Relaxed structures from a DFT study of Rh(cod)Cp adsorbed on Rh(111) precovered with 3.8 NH per nm²

They can include metastable forms and reference structures, such as a clean host or a free molecule. Learned potentials proposed many of the starting structures, and made any amorphous part.

A slab (C13H23N6Rh101), relaxed in rev-vdW-DF2 with the first 50 atoms held:
143
Lattice="13.4753 0 0 -6.7377 11.67 0 0 0 27.5" pbc="T T F"
Rh 0 1.556 6
Rh 2.695 1.556 6
Rh 5.39 1.556 6
Rh 8.085 1.556 6
Rh 10.78 1.556 6
Rh -1.347 3.89 6
Rh 1.348 3.89 6
Rh 4.043 3.89 6
Rh 6.738 3.89 6
Rh 9.433 3.89 6
Rh -2.695 6.224 6
Rh 0 6.224 6
Rh 2.695 6.224 6
Rh 5.39 6.224 6
Rh 8.085 6.224 6
Rh -4.043 8.558 6
Rh -1.347 8.558 6
Rh 1.348 8.558 6
Rh 4.043 8.558 6
Rh 6.738 8.558 6
Rh -5.39 10.892 6
Rh -2.695 10.892 6
Rh 0 10.892 6
Rh 2.695 10.892 6
Rh 5.39 10.892 6
Rh 1.348 0.778 8.2
Rh 4.043 0.778 8.2
Rh 6.738 0.778 8.2
Rh 9.433 0.778 8.2
Rh 12.128 0.778 8.2
Rh 0 3.112 8.2
Rh 2.695 3.112 8.2
Rh 5.39 3.112 8.2
Rh 8.085 3.112 8.2
Rh 10.78 3.112 8.2
Rh -1.347 5.446 8.2
Rh 1.348 5.446 8.2
Rh 4.043 5.446 8.2
Rh 6.738 5.446 8.2
Rh 9.433 5.446 8.2
Rh -2.695 7.78 8.2
Rh 0 7.78 8.2
Rh 2.695 7.78 8.2
Rh 5.39 7.78 8.2
Rh 8.085 7.78 8.2
Rh -4.043 10.114 8.2
Rh -1.347 10.114 8.2
Rh 1.348 10.114 8.2
Rh 4.043 10.114 8.2
Rh 6.738 10.114 8.2
Rh 5.385 0.003 10.324
Rh 1.351 2.332 10.332
Rh 9.427 2.331 10.329
Rh 5.388 4.663 10.325
Rh -1.348 7.008 10.329
Rh -5.387 9.34 10.325
Rh 2.693 0.002 10.403
Rh 8.089 -0.001 10.393
Rh -1.348 2.34 10.374
Rh 4.04 2.334 10.403
Rh 6.734 2.331 10.396
Rh -2.692 4.666 10.377
Rh -0.006 4.665 10.374
Rh 2.695 4.673 10.377
Rh 8.08 4.663 10.371
Rh -4.041 7.009 10.371
Rh 1.344 7.016 10.371
Rh 4.045 7 10.381
Rh 6.743 6.999 10.379
Rh -2.695 9.341 10.396
Rh 0.002 9.334 10.391
Rh 2.702 9.332 10.37
Rh 5.393 9.335 10.382
Rh 4.028 11.665 10.371
Rh 6.733 11.667 10.378
Rh -1.35 3.891 12.497
Rh 2.648 6.222 12.526
Rh 8.122 6.203 12.522
Rh 5.368 10.934 12.527
Rh -0.04 1.536 12.628
Rh 10.812 1.543 12.613
Rh 2.673 1.569 12.606
Rh 5.38 1.552 12.606
Rh 8.091 1.585 12.595
Rh 1.345 3.935 12.628
Rh 4.046 3.907 12.608
Rh 6.723 3.896 12.601
Rh 9.421 3.934 12.627
Rh -2.739 6.212 12.627
Rh 0.027 6.203 12.613
Rh 5.395 6.259 12.612
Rh -1.369 8.538 12.595
Rh 4.077 8.539 12.595
Rh 6.71 8.536 12.612
Rh -4.055 8.568 12.601
Rh 1.351 8.595 12.605
Rh -5.403 10.881 12.608
Rh -2.697 10.902 12.606
Rh 0.003 10.89 12.591
Rh 2.664 10.87 12.613
N 9.465 2.347 13.807
N 1.313 2.354 13.81
N 5.391 4.7 13.821
N -1.343 6.967 13.807
N 8.058 9.32 13.821
N -1.337 11.663 13.823
C 1.68 9.05 14.709
C 2.412 10.35 14.716
H 5.387 0.001 14.85
H 1.313 2.354 14.837
H 9.467 2.37 14.834
H 5.403 4.673 14.848
H -1.363 6.954 14.835
H 8.088 9.323 14.848
C 4.005 8.597 14.899
C 2.679 8.013 15.011
C 3.814 10.033 15.02
H 2.466 6.941 15.064
H 4.94 8.072 15.099
H 0.655 8.983 15.089
H 4.618 10.771 15.086
H 1.937 11.26 15.095
Rh 2.974 9.15 16.863
H 0.855 7.665 17.582
H 3.02 6.659 17.839
H 5.008 10.649 17.768
H 2.812 11.626 17.896
C 1.585 8.212 18.193
C 2.859 7.616 18.347
C 4.237 10.077 18.299
C 2.952 10.661 18.397
H 0.115 9.683 18.617
H 5.684 8.601 18.787
C 0.98 9.234 19.131
C 4.779 9.028 19.248
C 3.776 7.889 19.531
C 1.969 10.355 19.517
H 4.333 6.972 19.775
H 1.403 11.266 19.763
H 0.574 8.745 20.039
H 5.109 9.493 20.198
H 3.17 8.119 20.421
H 2.518 10.086 20.432

A slab (C13H23N6Rh101), relaxed in rev-vdW-DF2 with the first 50 atoms held:
143
Lattice="13.4753 0 0 -6.7377 11.67 0 0 0 27.5" pbc="T T F"
Rh 0 1.556 6
Rh 2.695 1.556 6
Rh 5.39 1.556 6
Rh 8.085 1.556 6
Rh 10.78 1.556 6
Rh -1.347 3.89 6
Rh 1.348 3.89 6
Rh 4.043 3.89 6
Rh 6.738 3.89 6
Rh 9.433 3.89 6
Rh -2.695 6.224 6
Rh 0 6.224 6
Rh 2.695 6.224 6
Rh 5.39 6.224 6
Rh 8.085 6.224 6
Rh -4.043 8.558 6
Rh -1.347 8.558 6
Rh 1.348 8.558 6
Rh 4.043 8.558 6
Rh 6.738 8.558 6
Rh -5.39 10.892 6
Rh -2.695 10.892 6
Rh 0 10.892 6
Rh 2.695 10.892 6
Rh 5.39 10.892 6
Rh 1.348 0.778 8.2
Rh 4.043 0.778 8.2
Rh 6.738 0.778 8.2
Rh 9.433 0.778 8.2
Rh 12.128 0.778 8.2
Rh 0 3.112 8.2
Rh 2.695 3.112 8.2
Rh 5.39 3.112 8.2
Rh 8.085 3.112 8.2
Rh 10.78 3.112 8.2
Rh -1.347 5.446 8.2
Rh 1.348 5.446 8.2
Rh 4.043 5.446 8.2
Rh 6.738 5.446 8.2
Rh 9.433 5.446 8.2
Rh -2.695 7.78 8.2
Rh 0 7.78 8.2
Rh 2.695 7.78 8.2
Rh 5.39 7.78 8.2
Rh 8.085 7.78 8.2
Rh -4.043 10.114 8.2
Rh -1.347 10.114 8.2
Rh 1.348 10.114 8.2
Rh 4.043 10.114 8.2
Rh 6.738 10.114 8.2
Rh 8.088 0.003 10.33
Rh -2.694 4.665 10.332
Rh 5.388 4.669 10.334
Rh -5.391 9.336 10.348
Rh -4.044 11.668 10.347
Rh 5.391 0.008 10.362
Rh 10.775 -0.001 10.359
Rh -1.348 2.34 10.36
Rh 1.338 2.323 10.371
Rh 4.039 2.335 10.376
Rh 6.734 2.333 10.371
Rh 9.441 2.331 10.383
Rh -0.002 4.682 10.378
Rh 2.695 4.68 10.378
Rh 8.086 4.67 10.374
Rh -1.344 7 10.38
Rh 1.346 7.011 10.359
Rh 4.035 7 10.379
Rh 6.735 7.002 10.377
Rh 9.427 6.994 10.364
Rh -2.704 9.338 10.376
Rh 0.003 9.337 10.379
Rh 2.685 9.335 10.381
Rh 5.389 9.344 10.378
Rh -6.724 11.659 10.379
Rh 5.384 1.557 12.491
Rh 1.333 3.845 12.522
Rh 8.079 6.226 12.495
Rh -1.373 8.568 12.539
Rh 4.065 8.58 12.534
Rh 10.788 1.55 12.595
Rh -0.019 1.57 12.62
Rh 2.678 1.599 12.605
Rh 8.089 1.603 12.613
Rh -1.332 3.916 12.602
Rh 4.008 3.875 12.613
Rh 6.768 3.872 12.621
Rh 9.403 3.868 12.623
Rh 0.027 6.217 12.597
Rh 2.657 6.209 12.606
Rh -2.704 6.256 12.611
Rh 5.379 6.253 12.613
Rh -4.009 8.509 12.613
Rh 1.348 8.547 12.578
Rh 6.685 8.543 12.61
Rh -2.639 10.883 12.614
Rh -0.036 10.887 12.611
Rh 2.675 10.87 12.599
Rh 5.363 10.893 12.623
Rh -5.369 10.874 12.745
N 8.067 0.02 13.797
N 2.821 0.081 13.829
N 12.112 0.783 13.842
N -2.702 4.681 13.803
N 5.386 4.665 13.794
N 8.074 9.178 13.829
C 0.578 6.208 14.71
C 2.067 6.153 14.713
H 8.067 0.064 14.825
H 5.401 4.66 14.822
H 10.767 4.678 14.831
H 2.879 0.097 14.854
H 12.107 0.79 14.868
C 1.409 8.426 14.87
H 8.092 9.119 14.855
C 2.535 7.513 15.001
C 0.216 7.602 14.991
H 2.597 5.265 15.069
H -0.017 5.368 15.079
H 3.583 7.814 15.072
H -0.807 7.981 15.057
H 1.454 9.49 15.09
Rh 1.362 7.271 16.849
H 3.588 5.995 17.627
H -0.872 8.485 17.69
H -0.831 6.083 17.854
H 3.58 8.387 17.855
C 2.773 6.433 18.218
C -0.04 8.037 18.247
C -0.028 6.627 18.365
C 2.77 7.841 18.354
H 2.063 4.482 18.657
H 0.67 9.981 18.721
C 2.089 5.463 19.157
C 0.659 8.987 19.197
C 0.645 5.883 19.508
C 2.11 8.569 19.516
H 0.058 4.985 19.753
H 2.698 9.467 19.761
H 2.686 5.32 20.08
H 0.076 9.104 20.132
H 0.634 6.508 20.414
H 2.141 7.934 20.415

A slab (C13H23N6Rh101), relaxed in rev-vdW-DF2 with the first 50 atoms held:
143
Lattice="13.4753 0 0 -6.7377 11.67 0 0 0 27.5" pbc="T T F"
Rh 0 1.556 6
Rh 2.695 1.556 6
Rh 5.39 1.556 6
Rh 8.085 1.556 6
Rh 10.78 1.556 6
Rh -1.347 3.89 6
Rh 1.348 3.89 6
Rh 4.043 3.89 6
Rh 6.738 3.89 6
Rh 9.433 3.89 6
Rh -2.695 6.224 6
Rh 0 6.224 6
Rh 2.695 6.224 6
Rh 5.39 6.224 6
Rh 8.085 6.224 6
Rh -4.043 8.558 6
Rh -1.347 8.558 6
Rh 1.348 8.558 6
Rh 4.043 8.558 6
Rh 6.738 8.558 6
Rh -5.39 10.892 6
Rh -2.695 10.892 6
Rh 0 10.892 6
Rh 2.695 10.892 6
Rh 5.39 10.892 6
Rh 1.348 0.778 8.2
Rh 4.043 0.778 8.2
Rh 6.738 0.778 8.2
Rh 9.433 0.778 8.2
Rh 12.128 0.778 8.2
Rh 0 3.112 8.2
Rh 2.695 3.112 8.2
Rh 5.39 3.112 8.2
Rh 8.085 3.112 8.2
Rh 10.78 3.112 8.2
Rh -1.347 5.446 8.2
Rh 1.348 5.446 8.2
Rh 4.043 5.446 8.2
Rh 6.738 5.446 8.2
Rh 9.433 5.446 8.2
Rh -2.695 7.78 8.2
Rh 0 7.78 8.2
Rh 2.695 7.78 8.2
Rh 5.39 7.78 8.2
Rh 8.085 7.78 8.2
Rh -4.043 10.114 8.2
Rh -1.347 10.114 8.2
Rh 1.348 10.114 8.2
Rh 4.043 10.114 8.2
Rh 6.738 10.114 8.2
Rh 8.082 0 10.326
Rh 4.043 2.331 10.329
Rh 1.347 7.006 10.33
Rh 6.735 7.005 10.33
Rh -2.697 9.337 10.324
Rh -6.737 11.667 10.325
Rh 10.78 0.022 10.396
Rh 1.355 2.33 10.368
Rh 6.732 2.332 10.368
Rh 9.438 2.335 10.391
Rh 12.128 2.33 10.373
Rh 0.003 4.667 10.371
Rh 2.69 4.667 10.375
Rh 5.389 4.668 10.375
Rh 8.088 4.664 10.386
Rh 10.782 4.66 10.369
Rh -4.041 7.003 10.382
Rh -1.349 7.003 10.386
Rh 4.042 7.012 10.382
Rh -5.391 9.336 10.397
Rh -0.002 9.335 10.396
Rh 2.69 9.341 10.375
Rh 5.389 9.341 10.373
Rh -4.044 11.665 10.401
Rh -1.348 11.667 10.399
Rh 1.32 3.873 12.509
Rh 6.744 3.876 12.506
Rh -2.7 6.203 12.529
Rh 4.039 8.609 12.529
Rh 0.015 1.58 12.588
Rh 2.701 1.567 12.602
Rh 5.373 1.561 12.608
Rh 8.044 1.567 12.586
Rh 10.776 1.62 12.595
Rh -1.317 3.89 12.6
Rh 4.036 3.946 12.636
Rh -0.03 6.218 12.613
Rh 2.73 6.201 12.63
Rh 5.343 6.204 12.636
Rh 8.091 6.235 12.595
Rh 1.339 8.54 12.6
Rh 6.727 8.549 12.599
Rh -4.049 8.567 12.608
Rh -1.352 8.56 12.61
Rh -5.408 10.898 12.6
Rh -2.704 10.885 12.604
Rh 0.007 10.899 12.596
Rh 2.726 10.865 12.626
Rh 5.352 10.875 12.623
Rh 9.376 3.912 12.676
N 8.109 0.002 13.806
N 13.448 0.02 13.805
N 4.037 2.367 13.819
N 1.353 6.972 13.81
N 6.72 6.985 13.814
N -2.697 9.332 13.828
C 10.864 2.382 14.651
C -1.597 3.473 14.723
H -0.003 0.016 14.832
H 4.03 2.345 14.845
H 1.344 6.995 14.836
H 6.722 7.02 14.84
H 1.352 11.652 14.834
C 9.556 3.043 14.855
C 9.742 4.481 14.925
H -2.7 9.351 14.855
H 8.609 2.523 14.993
H 11.068 1.385 15.065
H -0.582 3.271 15.075
C -2.31 4.702 15.114
H 8.964 5.213 15.13
H -1.841 5.683 15.209
Rh 10.572 3.566 16.847
H 8.265 2.421 17.595
H -0.602 4.606 17.712
H 10.237 1.053 17.787
H -2.558 5.987 17.922
C 9.094 2.819 18.194
C 10.242 2.008 18.325
C -1.45 4.178 18.261
C -2.605 4.995 18.386
H -0.282 2.463 18.702
H 7.903 4.509 18.673
C -1.081 3.043 19.192
C 8.696 3.918 19.157
C 11.209 2.104 19.494
C 9.866 4.857 19.522
H 11.593 1.1 19.732
H 9.464 5.85 19.773
H -0.643 3.432 20.132
H 8.244 3.491 20.074
H 10.67 2.439 20.394
H 10.38 4.501 20.428

A slab (C13H23N6Rh101), relaxed in rev-vdW-DF2 with the first 50 atoms held:
143
Lattice="13.4753 0 0 -6.7377 11.67 0 0 0 27.5" pbc="T T F"
Rh 0 1.556 6
Rh 2.695 1.556 6
Rh 5.39 1.556 6
Rh 8.085 1.556 6
Rh 10.78 1.556 6
Rh -1.347 3.89 6
Rh 1.348 3.89 6
Rh 4.043 3.89 6
Rh 6.738 3.89 6
Rh 9.433 3.89 6
Rh -2.695 6.224 6
Rh 0 6.224 6
Rh 2.695 6.224 6
Rh 5.39 6.224 6
Rh 8.085 6.224 6
Rh -4.043 8.558 6
Rh -1.347 8.558 6
Rh 1.348 8.558 6
Rh 4.043 8.558 6
Rh 6.738 8.558 6
Rh -5.39 10.892 6
Rh -2.695 10.892 6
Rh 0 10.892 6
Rh 2.695 10.892 6
Rh 5.39 10.892 6
Rh 1.348 0.778 8.2
Rh 4.043 0.778 8.2
Rh 6.738 0.778 8.2
Rh 9.433 0.778 8.2
Rh 12.128 0.778 8.2
Rh 0 3.112 8.2
Rh 2.695 3.112 8.2
Rh 5.39 3.112 8.2
Rh 8.085 3.112 8.2
Rh 10.78 3.112 8.2
Rh -1.347 5.446 8.2
Rh 1.348 5.446 8.2
Rh 4.043 5.446 8.2
Rh 6.738 5.446 8.2
Rh 9.433 5.446 8.2
Rh -2.695 7.78 8.2
Rh 0 7.78 8.2
Rh 2.695 7.78 8.2
Rh 5.39 7.78 8.2
Rh 8.085 7.78 8.2
Rh -4.043 10.114 8.2
Rh -1.347 10.114 8.2
Rh 1.348 10.114 8.2
Rh 4.043 10.114 8.2
Rh 6.738 10.114 8.2
Rh 0 0.001 10.331
Rh 4.04 2.333 10.33
Rh -2.694 4.671 10.328
Rh 6.741 7.006 10.325
Rh -2.702 9.337 10.323
Rh 2.692 0.003 10.397
Rh 1.342 2.338 10.384
Rh 6.736 2.34 10.37
Rh 9.435 2.339 10.368
Rh 12.117 2.329 10.393
Rh -0.007 4.677 10.378
Rh 2.695 4.665 10.38
Rh 5.396 4.663 10.379
Rh 8.087 4.678 10.37
Rh -4.04 7.006 10.397
Rh -1.34 6.997 10.388
Rh 1.357 7.001 10.374
Rh 4.045 7.002 10.38
Rh -5.391 9.34 10.405
Rh 0.002 9.333 10.377
Rh 2.69 9.332 10.373
Rh 5.388 9.331 10.377
Rh -1.358 11.668 10.376
Rh 1.344 11.668 10.351
Rh 4.047 11.669 10.364
Rh 1.305 3.891 12.529
Rh 6.783 3.859 12.514
Rh 4.016 8.612 12.52
Rh -0.015 10.907 12.521
Rh 5.432 1.525 12.615
Rh 10.752 1.541 12.597
Rh -0.01 1.597 12.626
Rh 2.711 1.574 12.605
Rh 8.059 1.576 12.642
Rh -1.328 3.865 12.617
Rh 4.055 3.922 12.613
Rh 9.401 3.921 12.618
Rh -2.706 6.217 12.592
Rh 2.73 6.203 12.592
Rh 5.364 6.206 12.612
Rh 8.072 6.233 12.603
Rh 0.012 6.272 12.613
Rh 6.724 8.547 12.609
Rh -4.04 8.571 12.603
Rh -1.342 8.556 12.589
Rh 1.314 8.589 12.614
Rh -5.4 10.908 12.602
Rh -2.707 10.894 12.606
Rh 2.691 10.877 12.626
Rh 5.39 10.861 12.622
N -0.011 0.018 13.815
N 9.407 0.769 13.839
N 4.084 2.348 13.804
N -2.683 4.658 13.813
N 6.713 6.987 13.822
N -2.678 9.335 13.821
C 0.334 6.761 14.717
C 1.085 8.05 14.722
H 13.462 0.01 14.841
H 4.097 2.325 14.83
H 10.759 4.647 14.839
H 6.745 6.994 14.848
H -2.693 9.343 14.848
H 9.416 0.776 14.865
C 2.653 6.27 14.888
C 1.317 5.708 15.01
C 2.485 7.71 15.005
H 1.087 4.642 15.074
H 3.579 5.73 15.087
H -0.692 6.709 15.094
H 3.301 8.436 15.062
H 0.631 8.967 15.109
Rh 1.652 6.858 16.859
H -0.501 5.458 17.64
H 3.754 8.294 17.702
H 1.631 4.377 17.866
H 1.596 9.35 17.862
C 0.26 5.986 18.229
C 2.975 7.756 18.257
C 1.515 5.346 18.364
C 1.714 8.388 18.374
H 4.379 6.237 18.731
H -1.15 7.51 18.669
C 3.501 6.701 19.207
C -0.289 7.038 19.169
C 2.465 5.601 19.526
C 0.745 8.13 19.518
H 2.995 4.668 19.771
H 0.214 9.063 19.762
H -0.689 6.574 20.091
H 3.87 7.165 20.142
H 1.886 5.864 20.425
H 1.305 7.856 20.425

A slab (C13H23N6Rh101), relaxed in rev-vdW-DF2 with the first 50 atoms held:
143
Lattice="13.4753 0 0 -6.7377 11.67 0 0 0 27.5" pbc="T T F"
Rh 0 1.556 6
Rh 2.695 1.556 6
Rh 5.39 1.556 6
Rh 8.085 1.556 6
Rh 10.78 1.556 6
Rh -1.347 3.89 6
Rh 1.348 3.89 6
Rh 4.043 3.89 6
Rh 6.738 3.89 6
Rh 9.433 3.89 6
Rh -2.695 6.224 6
Rh 0 6.224 6
Rh 2.695 6.224 6
Rh 5.39 6.224 6
Rh 8.085 6.224 6
Rh -4.043 8.558 6
Rh -1.347 8.558 6
Rh 1.348 8.558 6
Rh 4.043 8.558 6
Rh 6.738 8.558 6
Rh -5.39 10.892 6
Rh -2.695 10.892 6
Rh 0 10.892 6
Rh 2.695 10.892 6
Rh 5.39 10.892 6
Rh 1.348 0.778 8.2
Rh 4.043 0.778 8.2
Rh 6.738 0.778 8.2
Rh 9.433 0.778 8.2
Rh 12.128 0.778 8.2
Rh 0 3.112 8.2
Rh 2.695 3.112 8.2
Rh 5.39 3.112 8.2
Rh 8.085 3.112 8.2
Rh 10.78 3.112 8.2
Rh -1.347 5.446 8.2
Rh 1.348 5.446 8.2
Rh 4.043 5.446 8.2
Rh 6.738 5.446 8.2
Rh 9.433 5.446 8.2
Rh -2.695 7.78 8.2
Rh 0 7.78 8.2
Rh 2.695 7.78 8.2
Rh 5.39 7.78 8.2
Rh 8.085 7.78 8.2
Rh -4.043 10.114 8.2
Rh -1.347 10.114 8.2
Rh 1.348 10.114 8.2
Rh 4.043 10.114 8.2
Rh 6.738 10.114 8.2
Rh 2.693 -0.001 10.325
Rh 9.432 2.335 10.337
Rh 5.39 4.67 10.329
Rh -0.001 9.336 10.337
Rh 5.392 9.335 10.336
Rh 10.775 0 10.38
Rh 13.474 -0.001 10.373
Rh 1.343 2.324 10.364
Rh 4.049 2.33 10.382
Rh 6.739 2.339 10.37
Rh 12.118 2.341 10.37
Rh 0.001 4.668 10.352
Rh 2.702 4.676 10.366
Rh 8.079 4.666 10.378
Rh 10.777 4.665 10.37
Rh -4.042 7 10.357
Rh -1.346 7.006 10.37
Rh 1.338 7.007 10.37
Rh 4.045 7.004 10.377
Rh 6.733 7 10.386
Rh -5.391 9.339 10.383
Rh -2.697 9.341 10.374
Rh 2.693 9.34 10.381
Rh -1.35 11.668 10.367
Rh 1.355 11.667 10.376
Rh 5.426 1.536 12.526
Rh -0.046 1.587 12.533
Rh 1.398 3.861 12.538
Rh 2.647 6.249 12.532
Rh 8.134 6.237 12.534
Rh -4.028 8.51 12.531
Rh 2.696 10.892 12.502
Rh 8.043 1.54 12.625
Rh 2.684 1.609 12.629
Rh 10.82 1.552 12.623
Rh -1.311 3.889 12.619
Rh 3.998 3.876 12.631
Rh 6.727 3.898 12.603
Rh 9.39 3.898 12.62
Rh -2.706 6.231 12.648
Rh 0.019 6.194 12.618
Rh 5.382 6.217 12.606
Rh 1.371 8.526 12.624
Rh 4.017 8.533 12.627
Rh 6.778 8.534 12.615
Rh -1.375 8.593 12.623
Rh -5.391 10.904 12.59
Rh -2.708 10.894 12.594
Rh -0.007 10.934 12.62
Rh 5.4 10.927 12.625
N 2.69 0.026 13.788
N 9.43 2.309 13.8
N 5.368 4.656 13.813
N -1.34 5.443 13.837
N 5.401 9.331 13.793
N 0.023 9.352 13.803
H 9.423 2.313 14.827
H 5.372 4.654 14.84
H 5.431 9.325 14.822
H 0.014 9.368 14.831
H -4.041 11.652 14.835
H -1.334 5.442 14.863
H 5.524 1.073 14.975
H -4.835 9.022 15.247
H 3.583 2.261 15.384
H -2.059 10.6 15.357
H -6.357 11.243 15.504
C 5.202 0.978 16.034
C -5.137 9.487 16.188
C 4.109 2.021 16.325
C -5.937 10.654 16.319
C -2.021 11.222 16.263
H 6.11 1.166 16.631
H 4.553 2.977 16.673
H 2.105 2.006 17.246
C 3.088 1.523 17.326
Rh -3.909 11.084 17.279
H -1.791 9.442 17.447
C -4.828 9.002 17.506
C -1.87 10.535 17.501
H -4.238 8.115 17.726
C -6.065 10.925 17.726
H 0.113 0.08 18.163
C -5.429 9.863 18.458
C 3.439 0.966 18.59
H 5.486 1.652 18.603
H -0.16 11.185 18.671
C -1.264 11.141 18.752
C 4.883 0.855 19.067
H 2.691 1.042 19.387
H -5.391 9.76 19.538
H -1.482 10.46 19.59
H 4.926 1.038 20.152
